Relaxed structures from a DFT study of Au on N's site in free-standing monolayer h-BN

They can include metastable forms and reference structures, such as a clean host or a free molecule. Learned potentials proposed many of the starting structures, and made any amorphous part.

A slab (AuB81N80, charge -2), relaxed in HSE06:
162
Lattice="22.4557 0 0 -11.2278 19.4472 0 0 0 16" pbc="T T F"
N -2.455 5.695 6.833
N 17.491 5.738 6.821
N 14.989 5.756 6.836
B -3.705 6.436 6.816
B 13.741 6.481 6.839
B 16.243 6.467 6.819
N -3.723 7.89 6.8
N -1.236 7.891 6.833
N 13.737 7.925 6.823
N 16.234 7.912 6.802
B -4.971 8.625 6.795
B -2.481 8.617 6.808
B 14.986 8.642 6.806
B 12.489 8.651 6.834
N -4.984 10.074 6.787
N -2.492 10.066 6.801
N -0.001 10.067 6.841
N 12.484 10.095 6.823
N 14.977 10.088 6.796
B -6.232 10.807 6.789
B -3.739 10.795 6.791
B -1.248 10.79 6.818
B 11.236 10.82 6.839
B 13.73 10.818 6.806
N -3.748 12.241 6.792
N -1.254 12.235 6.818
N -6.243 12.255 6.787
N 11.232 12.263 6.836
N 13.722 12.263 6.802
B -7.492 12.991 6.794
B -4.996 12.972 6.791
B -2.502 12.961 6.808
B -0.008 12.956 6.838
B 12.475 12.994 6.819
N -7.504 14.439 6.8
N -5.004 14.417 6.8
N -2.506 14.404 6.817
N -0.011 14.399 6.846
N 12.467 14.44 6.821
B -3.755 15.132 6.817
B -1.259 15.123 6.838
B -8.754 15.182 6.816
B -6.253 15.15 6.808
N -8.771 16.635 6.833
N -6.26 16.592 6.832
N -3.757 16.574 6.841
B 7.476 0.007 6.912
B 9.974 0.002 6.888
B 22.334 0.195 6.908
N 7.487 1.448 6.942
N 9.982 1.443 6.9
N 12.477 1.439 6.892
N 14.972 1.435 6.906
N 17.47 1.426 6.938
B 21.316 1.958 6.906
B 16.229 2.149 6.906
B 18.737 2.131 6.932
B 8.736 2.166 6.925
B 11.232 2.162 6.894
B 13.729 2.157 6.891
N -1.162 3.468 6.881
N 8.743 3.607 6.933
N 11.238 3.604 6.89
N 13.736 3.599 6.874
N 16.238 3.589 6.872
N 18.748 3.566 6.864
B -2.423 4.228 6.855
B 9.992 4.326 6.906
B 12.489 4.322 6.874
B 14.99 4.313 6.861
B 17.5 4.295 6.851
N 0.019 5.719 6.945
N 9.994 5.768 6.898
N 12.49 5.764 6.86
B -1.224 6.439 6.86
B 8.746 6.49 6.917
B 11.242 6.488 6.871
N 1.253 7.904 6.911
N 3.75 7.921 6.942
N 6.248 7.929 6.933
N 8.745 7.931 6.898
N 11.241 7.93 6.857
B 0.005 8.621 6.861
B 2.497 8.632 6.913
B 4.996 8.643 6.925
B 7.495 8.65 6.906
B 9.992 8.653 6.871
N 2.494 10.074 6.883
N 4.993 10.084 6.9
N 7.493 10.091 6.89
N 9.99 10.095 6.86
B 1.244 10.792 6.859
B 3.741 10.797 6.888
B 6.241 10.806 6.894
B 8.74 10.815 6.874
N 1.241 12.234 6.854
N 3.737 12.238 6.882
N 6.237 12.246 6.892
N 8.737 12.256 6.875
B 2.487 12.956 6.872
B 4.985 12.96 6.893
B 7.485 12.971 6.891
B 9.983 12.986 6.861
N 2.484 14.397 6.879
N 4.98 14.398 6.904
N 7.481 14.41 6.907
N 9.98 14.428 6.873
B 1.236 15.119 6.868
B 3.731 15.118 6.899
B 6.227 15.12 6.92
B 8.728 15.141 6.907
B 11.222 15.168 6.852
N -1.26 16.565 6.854
N 1.235 16.56 6.879
N 3.728 16.557 6.912
N 6.219 16.555 6.942
N 8.722 16.577 6.939
N 11.215 16.614 6.866
B -7.511 17.329 6.86
B -5.007 17.301 6.86
B -2.507 17.29 6.859
B -0.011 17.284 6.872
B 2.483 17.28 6.899
B 4.975 17.277 6.935
B 9.967 17.322 6.934
B -10.025 17.395 6.855
N -5.003 18.74 6.91
N -2.504 18.731 6.883
N -0.008 18.725 6.882
N 2.484 18.721 6.904
N 4.971 18.717 6.941
N -7.513 18.765 6.944
N -10.053 18.867 6.881
B 1.241 19.445 6.893
B 3.732 19.441 6.919
B 4.974 0.017 6.97
N 19.97 1.399 6.966
N 4.994 1.455 7.037
B 6.242 2.17 7.001
N 6.251 3.61 7.024
B 7.497 4.329 6.971
N 2.509 5.758 7.038
N 5.005 5.769 7.024
N 7.499 5.77 6.957
B 1.255 6.459 6.971
B 3.753 6.481 7.002
B 6.25 6.489 6.971
B 7.466 17.276 6.956
N 7.451 18.707 6.974
N 9.95 18.756 6.968
B 6.219 19.435 6.955
B 8.69 19.422 6.978
B 2.461 0.052 7.053
B 0.028 4.266 7.054
B 5.005 4.33 7.081
B 3.754 2.175 7.181
N 3.765 3.614 7.191
B 2.513 4.324 7.182
N 2.512 1.462 7.322
N 1.274 3.604 7.324
B 1.346 2.217 7.713
Au 0.116 1.504 9.213

A slab (AuB81N80, charge +2), relaxed in rev-vdW-DF2:
162
Lattice="22.5838 0 0 -11.2919 19.5581 0 0 0 16" pbc="T T F"
B 11.292 2.176 6.942
N 11.292 3.623 6.913
B 10.04 4.35 6.911
B 12.543 4.35 6.911
N 10.038 5.796 6.885
N 12.546 5.796 6.885
B 8.787 6.522 6.901
B 11.292 6.521 6.871
B 13.796 6.522 6.901
N 8.783 7.968 6.886
N 11.292 7.968 6.861
N 13.8 7.968 6.886
B 7.533 8.694 6.913
B 10.039 8.692 6.872
B 12.545 8.692 6.871
B 15.051 8.694 6.912
N 7.529 10.141 6.916
N 10.038 10.141 6.887
N 12.546 10.141 6.886
N 15.055 10.141 6.915
B 6.276 10.864 6.946
B 8.784 10.861 6.914
B 11.292 10.86 6.903
B 13.8 10.861 6.913
B 16.308 10.864 6.944
B 10.04 0.002 6.986
B 12.544 0.002 6.987
N 10.038 1.45 6.964
N 12.546 1.45 6.965
B 8.791 2.177 6.985
B 13.793 2.177 6.986
N 8.784 3.623 6.954
N 13.8 3.623 6.954
B 7.539 4.352 6.989
B 15.045 4.352 6.99
N 7.53 5.796 6.953
N 15.054 5.796 6.953
B 6.284 6.526 6.99
B 16.3 6.526 6.99
N 6.275 7.969 6.956
N 16.308 7.969 6.955
B 5.026 8.698 6.988
B 17.558 8.698 6.987
N -5.02 10.141 6.966
N -2.51 10.14 7.023
N 2.51 10.14 7.025
N 5.02 10.141 6.968
B -3.767 10.867 6.988
B -1.256 10.868 7.024
B 1.256 10.868 7.025
B 3.767 10.867 6.99
N -6.274 12.313 6.966
N -3.765 12.314 6.984
N -1.255 12.313 7
N 1.255 12.313 7.001
N 3.765 12.314 6.986
N 6.274 12.313 6.968
N 8.783 12.312 6.957
N 11.292 12.312 6.955
N 13.801 12.312 6.956
B -5.019 13.036 6.988
B -2.51 13.038 6.993
B 0 13.039 6.997
B 2.51 13.038 6.995
B 5.019 13.036 6.99
B 7.527 13.03 6.989
B 10.037 13.026 6.992
B 12.547 13.026 6.991
B 15.056 13.03 6.987
N -5.02 14.487 7.022
N -2.511 14.488 6.999
N 0 14.488 6.992
N 2.511 14.488 7.001
N 5.02 14.487 7.025
B -3.763 15.21 7.022
B -1.254 15.212 6.996
B 1.254 15.212 6.997
B 3.763 15.21 7.025
N -3.766 16.662 7.049
N -1.256 16.662 6.999
N 1.256 16.662 7
B -2.507 17.385 7.022
B 0 17.386 6.992
B 2.507 17.385 7.023
N -2.51 18.835 7.021
N 0 18.835 6.983
N 2.51 18.835 7.022
B 7.537 0.002 7.069
B 15.047 0.002 7.071
N 7.532 1.451 7.052
N 15.052 1.451 7.053
B 6.296 2.181 7.119
B 16.288 2.181 7.121
N 6.278 3.625 7.081
N 16.305 3.625 7.082
B 5.043 4.36 7.148
B 17.541 4.36 7.15
N 5.024 5.798 7.082
N 17.56 5.798 7.083
B 3.782 6.536 7.121
B 18.802 6.536 7.121
N -3.768 7.971 7.054
N -1.256 7.967 7.144
N 1.256 7.967 7.144
N 3.768 7.971 7.055
B -2.515 8.699 7.072
B 0 8.701 7.114
B 2.515 8.699 7.072
N 0 10.139 7.052
N -7.528 14.483 7.053
N 7.528 14.483 7.056
N 10.037 14.482 7.084
N 12.547 14.482 7.083
B -6.27 15.203 7.07
B 6.27 15.203 7.073
B 8.778 15.188 7.123
B 13.806 15.188 7.121
N -6.275 16.66 7.142
N 3.766 16.662 7.051
N 6.275 16.66 7.145
B -5.012 17.381 7.112
B 5.012 17.381 7.114
N -5.019 18.835 7.141
N 5.019 18.835 7.144
N 5.033 1.45 7.246
N 17.551 1.45 7.248
N -2.518 5.807 7.248
N 2.518 5.807 7.248
B 11.292 15.184 7.151
N -8.776 16.647 7.248
N 8.776 16.647 7.249
B -7.515 17.367 7.249
B -6.252 19.556 7.248
N 3.777 3.63 7.311
N 18.806 3.63 7.313
B -1.264 6.539 7.25
B 1.264 6.539 7.25
N 11.292 16.645 7.313
B 7.515 17.367 7.251
B 6.252 19.556 7.25
B 3.825 2.191 7.376
B 18.759 2.191 7.378
B 2.556 4.39 7.377
B 20.028 4.39 7.378
N 0 5.8 7.354
B 10.022 17.323 7.379
B 12.562 17.323 7.378
N -7.524 18.831 7.353
N 7.524 18.831 7.355
B 0 4.396 7.55
B -8.74 19.533 7.549
N 2.552 1.445 7.618
N 20.032 1.445 7.62
N -1.272 3.661 7.619
N 1.272 3.661 7.618
N -10.012 18.799 7.619
N 10.012 18.799 7.62
B 8.74 19.534 7.55
B 1.481 2.304 7.844
B 21.103 2.304 7.846
B 11.292 19.297 7.845
Au 0.001 1.449 9.139

A slab (AuB81N80, charge +1, net moment 1 μB), relaxed in rev-vdW-DF2:
162
Lattice="22.5838 0 0 -11.2919 19.5581 0 0 0 16" pbc="T T F"
B 10.038 0.001 7.017
B 12.545 0.001 7.019
N 7.528 1.45 7.048
N 10.037 1.45 7.011
N 12.547 1.45 7.012
B 8.786 2.175 7.021
B 11.292 2.175 7.004
B 13.798 2.175 7.023
N 8.783 3.623 7.011
N 11.292 3.623 6.995
N 13.801 3.623 7.013
B 7.533 4.349 7.027
B 10.039 4.348 6.995
B 12.545 4.348 6.995
B 15.051 4.349 7.03
N 7.529 5.795 7.012
N 10.038 5.795 6.985
N 12.546 5.795 6.986
N 15.055 5.795 7.014
B 6.279 6.522 7.027
B 8.785 6.521 6.992
B 11.292 6.52 6.98
B 13.799 6.521 6.993
B 16.305 6.522 7.028
N -3.765 7.968 7.046
N 3.765 7.968 7.046
N 6.274 7.968 7.01
N 8.783 7.968 6.985
N 11.292 7.968 6.977
N 13.801 7.968 6.985
N 16.31 7.968 7.01
B 5.022 8.694 7.02
B 7.53 8.693 6.994
B 10.038 8.692 6.98
B 12.546 8.692 6.98
B 15.053 8.693 6.994
B 17.562 8.694 7.019
N -5.02 10.141 7.008
N -2.51 10.14 7.027
N 0 10.139 7.037
N 2.51 10.14 7.028
N 5.019 10.141 7.009
N 7.529 10.141 6.994
N 10.037 10.141 6.986
N 12.546 10.141 6.986
N 15.055 10.141 6.993
B -6.275 10.865 7.002
B -3.766 10.866 7.014
B -1.255 10.866 7.026
B 1.255 10.866 7.027
B 3.765 10.866 7.016
B 6.275 10.865 7.003
B 8.783 10.863 6.995
B 11.292 10.863 6.993
B 13.8 10.863 6.994
N -6.274 12.314 7.009
N -3.765 12.314 7.012
N -1.255 12.313 7.016
N 1.255 12.313 7.017
N 3.765 12.314 7.014
N 6.274 12.314 7.012
N 8.783 12.314 7.013
N 11.292 12.313 7.015
N 13.801 12.314 7.011
B -5.019 13.037 7.015
B -2.51 13.038 7.015
B 0 13.039 7.016
B 2.51 13.038 7.016
B 5.019 13.037 7.018
B 7.528 13.035 7.023
B 10.037 13.033 7.03
B 12.546 13.033 7.03
B 15.056 13.035 7.021
N -7.529 14.486 7.049
N -5.02 14.488 7.029
N -2.51 14.488 7.017
N 0 14.487 7.015
N 2.51 14.488 7.02
N 5.02 14.488 7.032
B -3.764 15.211 7.028
B -1.255 15.212 7.017
B 1.255 15.212 7.018
B 3.764 15.211 7.031
N -3.765 16.661 7.04
N -1.255 16.661 7.019
N 1.255 16.661 7.02
N 3.765 16.661 7.043
B -2.508 17.385 7.029
B 0 17.385 7.017
B 2.508 17.385 7.032
N -2.51 18.835 7.03
N 0 18.835 7.015
N 2.51 18.835 7.033
B 5.028 -0.001 7.141
B 7.532 0.001 7.053
B 15.052 0.001 7.056
B 17.556 -0.001 7.145
N 5.021 1.449 7.142
N 15.055 1.45 7.051
N 17.563 1.449 7.146
B 6.282 2.177 7.082
B 16.301 2.177 7.086
N 6.274 3.623 7.068
N 16.309 3.623 7.071
B 5.029 4.352 7.103
B 17.555 4.352 7.106
N -2.511 5.797 7.142
N 2.511 5.797 7.14
N 5.02 5.795 7.067
N 17.564 5.795 7.069
B -1.259 6.528 7.139
B 1.259 6.528 7.139
B 3.772 6.526 7.081
B 18.812 6.526 7.082
N -1.255 7.967 7.082
N 1.255 7.967 7.082
B -2.512 8.695 7.05
B 0 8.696 7.067
B 2.512 8.695 7.05
N 7.529 14.486 7.052
N 10.038 14.486 7.072
N 12.546 14.486 7.071
B -6.272 15.208 7.053
B 6.272 15.208 7.056
B 8.781 15.202 7.087
B 11.292 15.2 7.108
B 13.803 15.202 7.084
N -8.782 16.658 7.144
N -6.275 16.661 7.085
N 6.275 16.661 7.089
N 8.782 16.658 7.147
B -7.523 17.377 7.142
B -5.016 17.383 7.07
B 5.016 17.383 7.074
B 7.523 17.377 7.145
N -5.02 18.835 7.084
N 5.02 18.835 7.088
B 3.789 2.181 7.221
B 18.795 2.181 7.224
N 3.766 3.623 7.188
N 18.817 3.623 7.191
B 2.528 4.364 7.221
B 20.055 4.364 7.222
N 0 5.796 7.193
N 11.292 16.658 7.193
B 10.032 17.36 7.226
B 12.552 17.36 7.224
N -7.527 18.833 7.196
N 7.527 18.833 7.199
B 0 4.371 7.314
B -8.761 19.546 7.315
B 8.762 19.546 7.318
N 2.52 1.444 7.36
N 20.064 1.444 7.362
N -1.256 3.633 7.36
N 1.256 3.633 7.359
N -10.028 18.827 7.362
N 10.028 18.827 7.363
B 1.36 2.234 7.551
B 21.223 2.234 7.552
B 11.292 19.436 7.553
Au 0.001 1.45 9.023

A slab (AuB81N80), relaxed in r2SCAN+rVV10:
162
Lattice="22.4948 0 0 -11.2474 19.4811 0 0 0 16" pbc="T T F"
N 16.261 3.597 6.947
N 18.774 3.577 6.947
B 15.011 4.323 6.948
B 17.52 4.308 6.935
N -2.466 5.714 6.934
N 15.011 5.767 6.934
N 17.516 5.751 6.916
B -3.72 6.456 6.914
B 13.761 6.493 6.944
B 16.265 6.482 6.917
N -3.733 7.908 6.901
N -1.24 7.908 6.933
N 13.758 7.938 6.932
N 16.259 7.927 6.904
B -4.984 8.643 6.896
B -2.489 8.637 6.908
B 12.508 8.664 6.944
B 15.008 8.657 6.911
N -4.994 10.092 6.888
N -2.498 10.085 6.899
N -0.001 10.086 6.937
N 12.504 10.11 6.931
N 15.002 10.104 6.901
B -6.245 10.825 6.891
B -3.747 10.815 6.89
B -1.251 10.811 6.913
B 11.254 10.835 6.944
B 13.752 10.833 6.911
N -6.254 12.274 6.888
N -3.755 12.262 6.89
N -1.256 12.257 6.909
N 1.243 12.257 6.94
N 11.25 12.281 6.934
N 13.745 12.281 6.904
B -7.504 13.008 6.896
B -5.004 12.993 6.89
B -2.506 12.984 6.901
B -0.007 12.98 6.925
B 10 13.002 6.947
B 12.496 13.009 6.917
N -5.012 14.44 6.899
N -2.51 14.429 6.909
N -0.01 14.424 6.927
N 2.489 14.423 6.948
N 9.997 14.448 6.946
N -7.515 14.458 6.9
N 12.489 14.458 6.916
B -1.26 15.149 6.925
B 1.239 15.146 6.941
B -8.766 15.196 6.914
B -6.262 15.171 6.908
B -3.76 15.157 6.913
B 11.242 15.183 6.935
N -6.268 16.617 6.934
N -3.762 16.601 6.938
N -1.261 16.594 6.941
N 1.238 16.59 6.949
N 11.235 16.634 6.947
N -8.781 16.652 6.934
B 7.492 0.006 7.013
B 9.992 0.001 6.983
B 22.39 0.15 7.027
N 7.501 1.449 7.045
N 9.999 1.445 7.001
N 12.498 1.442 6.975
N 14.997 1.438 6.965
N 17.497 1.43 6.973
N 19.998 1.405 7.009
B 21.323 1.999 7.025
B 18.758 2.141 6.979
B 8.753 2.169 7.03
B 11.25 2.166 6.99
B 13.75 2.162 6.968
B 16.251 2.155 6.961
N -1.179 3.494 6.992
N 8.758 3.613 7.043
N 11.256 3.61 6.995
N 13.757 3.606 6.964
B -2.445 4.253 6.95
B 10.008 4.334 7.017
B 12.508 4.33 6.975
N 0.015 5.736 7.044
N 10.009 5.777 7.013
N 12.509 5.774 6.968
B -1.232 6.459 6.961
B 8.76 6.501 7.032
B 11.26 6.498 6.984
N 1.254 7.921 7.011
N 3.756 7.936 7.045
N 6.258 7.942 7.043
N 8.759 7.944 7.013
N 11.258 7.943 6.971
B 0.003 8.64 6.959
B 2.501 8.649 7.012
B 5.005 8.66 7.03
B 7.508 8.665 7.016
B 10.008 8.666 6.984
N 2.498 10.093 6.98
N 5.002 10.101 7
N 7.505 10.107 6.994
N 10.005 10.11 6.967
B 1.247 10.812 6.952
B 3.748 10.817 6.982
B 6.251 10.824 6.989
B 8.754 10.831 6.974
N 3.744 12.259 6.966
N 6.248 12.267 6.974
N 8.751 12.275 6.962
B 2.492 12.979 6.951
B 4.994 12.982 6.968
B 7.498 12.991 6.967
N 4.989 14.423 6.963
N 7.494 14.433 6.964
B 3.738 15.144 6.957
B 6.238 15.145 6.966
B 8.742 15.161 6.961
N 3.736 16.587 6.96
N 6.232 16.585 6.971
N 8.737 16.603 6.973
B -7.519 17.349 6.962
B -5.013 17.328 6.959
B -2.51 17.319 6.953
B -0.01 17.314 6.952
B 2.488 17.311 6.958
B 4.984 17.308 6.968
B 7.479 17.304 6.978
B 9.983 17.339 6.98
B -10.036 17.401 6.95
N 7.467 18.741 6.985
N -7.522 18.79 7.044
N -5.01 18.771 7.011
N -2.507 18.763 6.98
N -0.008 18.758 6.966
N 2.489 18.755 6.964
N 4.982 18.75 6.971
N 9.967 18.781 7.01
N -10.061 18.878 6.992
B 1.242 19.479 6.969
B 3.738 19.475 6.967
B 6.228 19.47 6.978
B 8.705 19.456 6.997
B 2.475 0.039 7.141
B 4.988 0.014 7.067
N 5.005 1.455 7.129
B 6.257 2.173 7.099
N 6.262 3.616 7.124
B 0.022 4.288 7.141
B 7.511 4.336 7.079
N 2.513 5.771 7.129
N 5.012 5.779 7.124
N 7.511 5.779 7.069
B 1.256 6.477 7.067
B 3.761 6.496 7.099
B 6.261 6.501 7.079
B 5.017 4.339 7.172
B 3.77 2.18 7.255
N 3.77 3.619 7.267
B 2.523 4.339 7.255
N 2.519 1.459 7.381
N 1.274 3.616 7.382
B 1.367 2.232 7.727
Au 0.053 1.472 9.112

A slab (AuB81N80), relaxed in rev-vdW-DF2:
162
Lattice="22.5838 0 0 -11.2919 19.5581 0 0 0 16" pbc="T T F"
N -2.481 5.742 6.937
N 15.068 5.789 6.945
N 17.583 5.775 6.937
B -3.739 6.484 6.928
B -1.241 6.488 6.947
B 13.813 6.518 6.944
B 16.326 6.508 6.935
N -3.751 7.941 6.914
N -1.248 7.943 6.923
N 11.301 7.973 6.948
N 13.81 7.969 6.936
N 16.321 7.959 6.923
B -5.006 8.678 6.914
B -2.502 8.673 6.912
B 0.001 8.676 6.936
B 12.555 8.698 6.94
B 15.066 8.691 6.926
N -5.016 10.132 6.907
N -2.509 10.127 6.906
N -0.002 10.128 6.924
N 2.507 10.133 6.947
N 12.552 10.149 6.937
N 15.059 10.143 6.92
B -6.271 10.867 6.911
B -3.763 10.858 6.904
B -1.257 10.855 6.913
B 1.251 10.856 6.935
B 11.297 10.876 6.945
B 13.805 10.875 6.926
N -6.28 12.321 6.907
N -3.77 12.311 6.903
N -1.261 12.306 6.913
N 1.248 12.306 6.935
N 11.293 12.328 6.947
N 13.798 12.328 6.924
B -5.025 13.043 6.904
B -2.516 13.035 6.908
B -0.007 13.032 6.926
B -7.534 13.057 6.914
B 12.545 13.058 6.935
N -7.545 14.512 6.914
N -5.031 14.495 6.905
N -2.52 14.486 6.912
N -0.01 14.482 6.933
N 12.538 14.513 6.937
B -6.286 15.228 6.911
B -3.775 15.215 6.912
B -1.264 15.209 6.926
B 1.245 15.206 6.95
B -8.8 15.251 6.928
N -8.815 16.712 6.937
N -6.292 16.679 6.922
N -3.777 16.665 6.923
N -1.265 16.659 6.934
B -7.548 17.413 6.946
B -5.032 17.394 6.935
B -2.519 17.386 6.933
B -0.01 17.382 6.949
N -2.517 18.836 6.945
B 5.008 0.012 7.009
B 7.521 0.005 6.961
B 10.032 0.001 6.951
B 22.492 0.14 7.039
N 12.547 1.447 6.965
N 15.056 1.444 6.984
N 17.568 1.437 7.007
N 20.082 1.414 7.034
N 5.021 1.459 7.047
N 7.529 1.454 6.975
N 10.038 1.45 6.957
B 21.405 2.023 7.039
B 6.278 2.18 7.015
B 8.785 2.177 6.966
B 11.294 2.174 6.959
B 13.804 2.17 6.971
B 16.316 2.164 6.987
B 18.834 2.151 7.007
N -1.191 3.517 6.984
N 6.283 3.628 7.027
N 8.79 3.626 6.971
N 11.299 3.623 6.958
N 13.81 3.62 6.962
N 16.324 3.612 6.969
N 18.845 3.594 6.971
B -2.461 4.276 6.957
B 10.045 4.35 6.962
B 12.555 4.346 6.957
B 15.068 4.34 6.959
B 17.587 4.327 6.958
B 7.538 4.352 6.993
N 0.012 5.763 7.004
N 2.519 5.792 7.048
N 5.029 5.8 7.028
N 7.538 5.801 6.985
N 10.047 5.799 6.959
N 12.556 5.796 6.95
B 1.26 6.504 7.01
B 3.773 6.52 7.016
B 6.283 6.525 6.993
B 8.792 6.525 6.967
B 11.302 6.523 6.952
N 1.257 7.954 6.965
N 3.769 7.967 6.977
N 6.28 7.972 6.972
N 8.791 7.974 6.96
B 2.51 8.684 6.963
B 5.023 8.693 6.969
B 7.535 8.698 6.963
B 10.045 8.699 6.953
N 5.02 10.141 6.959
N 7.533 10.146 6.96
N 10.043 10.149 6.952
B 3.762 10.86 6.954
B 6.275 10.867 6.962
B 8.787 10.873 6.959
N 3.759 12.309 6.956
N 6.272 12.315 6.968
N 8.785 12.323 6.965
B 2.502 13.032 6.95
B 5.013 13.034 6.968
B 7.527 13.042 6.973
B 10.038 13.053 6.961
N 2.5 14.481 6.959
N 5.01 14.481 6.98
N 7.524 14.49 6.986
N 10.036 14.504 6.971
B 3.754 15.205 6.976
B 6.264 15.206 6.992
B 8.777 15.221 6.989
B 11.286 15.24 6.959
N 1.244 16.656 6.958
N 3.752 16.654 6.986
N 6.259 16.652 7.007
N 8.774 16.669 7.008
N 11.28 16.696 6.971
B 2.498 17.38 6.975
B 5.005 17.377 7.001
B 7.51 17.374 7.016
B 10.025 17.408 7.008
B -10.073 17.462 6.957
N -5.03 18.843 6.964
N -0.007 18.832 6.954
N 2.5 18.829 6.978
N 5.003 18.826 7.006
N 7.5 18.818 7.025
N -10.096 18.941 6.984
N -7.55 18.86 7.003
N 10.011 18.857 7.034
B 6.255 19.548 7.015
B 8.744 19.536 7.028
B 1.248 19.556 6.966
B 3.754 19.553 6.991
B 2.488 0.033 7.093
B 0.018 4.311 7.094
B 5.033 4.354 7.072
B 3.779 2.187 7.163
N 3.781 3.632 7.163
B 2.529 4.353 7.163
N 2.524 1.464 7.293
N 1.275 3.627 7.294
B 1.358 2.233 7.627
Au 0.086 1.498 9.097

A slab (AuB81N80, charge -1, net moment 1 μB), relaxed in r2SCAN+rVV10:
162
Lattice="22.4948 0 0 -11.2474 19.4811 0 0 0 16" pbc="T T F"
B -0.129 0.231 6.933
B -1.116 1.937 6.931
N -1.16 3.474 6.892
N 18.783 3.57 6.925
B -2.419 4.228 6.892
B 17.537 4.298 6.921
N -2.457 5.704 6.876
N 17.523 5.746 6.881
N 15.016 5.765 6.917
B -3.707 6.443 6.869
B -1.224 6.447 6.913
B 13.766 6.491 6.926
B 16.274 6.476 6.889
N -3.728 7.903 6.857
N -1.237 7.905 6.894
N 13.761 7.938 6.907
N 16.263 7.925 6.87
B -4.978 8.638 6.858
B -2.484 8.631 6.87
B 0.005 8.635 6.936
B 12.511 8.666 6.924
B 15.013 8.657 6.882
N -4.992 10.091 6.852
N -2.496 10.084 6.869
N 0 10.085 6.924
N 12.505 10.113 6.91
N 15.003 10.105 6.869
B -6.242 10.827 6.856
B -3.745 10.814 6.859
B -1.25 10.808 6.896
B 11.255 10.841 6.932
B 13.754 10.838 6.883
N -6.254 12.277 6.852
N -3.754 12.263 6.862
N -1.256 12.257 6.9
N 11.251 12.286 6.925
N 13.745 12.286 6.873
B -7.505 13.016 6.859
B -5.005 12.996 6.858
B -2.506 12.984 6.884
B -0.008 12.979 6.931
B 12.496 13.021 6.894
N -5.012 14.442 6.865
N -2.51 14.43 6.896
N -0.011 14.424 6.942
N -7.517 14.465 6.857
N 12.488 14.467 6.885
B -1.261 15.149 6.927
B -8.771 15.213 6.87
B -6.265 15.178 6.866
B -3.762 15.159 6.89
B 11.241 15.203 6.928
N -6.269 16.621 6.887
N -3.763 16.603 6.915
N -1.262 16.594 6.945
N 11.234 16.646 6.93
N -8.786 16.666 6.875
B -5.017 17.332 6.927
B -2.512 17.32 6.944
B -10.045 17.437 6.893
B -7.526 17.361 6.908
N -10.068 18.904 6.89
B 4.979 0.018 7.042
B 7.487 0.007 6.999
B 9.99 0.001 6.985
N 7.499 1.45 7.038
N 9.999 1.445 7
N 12.498 1.442 6.998
N 14.999 1.436 7.022
B 18.78 2.131 7.028
B 8.749 2.168 7.026
B 11.251 2.165 6.996
B 13.755 2.16 6.998
B 16.262 2.151 7.016
N 8.757 3.613 7.039
N 11.257 3.61 6.992
N 13.76 3.605 6.973
N 16.268 3.594 6.962
B 10.008 4.333 7.011
B 12.512 4.328 6.973
B 15.02 4.319 6.951
N 0.019 5.73 7.001
N 10.011 5.778 7.004
N 12.512 5.774 6.955
B 8.759 6.5 7.027
B 11.262 6.499 6.971
N 1.254 7.918 6.995
N 3.755 7.934 7.05
N 6.258 7.942 7.048
N 8.759 7.945 7.008
N 11.26 7.944 6.956
B 2.5 8.645 7.011
B 5.003 8.657 7.038
B 7.507 8.665 7.02
B 10.009 8.669 6.975
N 2.498 10.092 6.984
N 5.001 10.101 7.013
N 7.505 10.109 7.004
N 10.007 10.113 6.963
B 1.246 10.81 6.954
B 3.747 10.816 6.999
B 6.251 10.826 7.01
B 8.755 10.836 6.984
N 1.243 12.256 6.953
N 3.743 12.259 6.996
N 6.248 12.268 7.011
N 8.752 12.279 6.985
B 2.492 12.979 6.982
B 4.993 12.983 7.014
B 7.498 12.997 7.01
B 10 13.013 6.96
N 2.488 14.422 6.993
N 4.988 14.423 7.032
N 7.494 14.436 7.032
N 9.997 14.456 6.971
B 1.239 15.145 6.976
B 3.738 15.145 7.025
B 8.744 15.173 7.025
N 1.237 16.589 6.989
N 3.733 16.586 7.043
B -0.011 17.314 6.973
B 2.487 17.31 7.02
B 9.986 17.364 7.033
N -7.525 18.797 6.995
N -5.012 18.773 6.985
N -2.508 18.763 6.972
N -0.009 18.758 6.984
N 2.487 18.754 7.023
B 1.243 19.478 7.002
B 3.74 19.474 7.045
B 2.459 0.053 7.09
N 17.502 1.427 7.059
N 20.006 1.4 7.059
N 5 1.456 7.126
B 6.247 2.172 7.101
N 6.26 3.615 7.135
B 0.026 4.267 7.094
B 7.506 4.334 7.082
N 2.511 5.766 7.134
N 5.011 5.778 7.14
N 7.511 5.779 7.071
B 1.255 6.467 7.05
B 3.755 6.489 7.109
B 6.257 6.498 7.087
B 6.238 15.148 7.053
N 6.229 16.583 7.085
N 8.737 16.608 7.065
B 4.984 17.308 7.075
B 7.48 17.309 7.099
N 4.979 18.749 7.08
N 7.461 18.738 7.123
N 9.965 18.792 7.062
B 6.233 19.469 7.095
B 8.707 19.458 7.106
B 5.007 4.334 7.194
B 3.749 2.174 7.27
N 3.767 3.618 7.298
B 2.507 4.324 7.274
N 2.508 1.461 7.38
N 1.269 3.604 7.383
B 1.305 2.195 7.747
Au -0.024 1.424 9.148
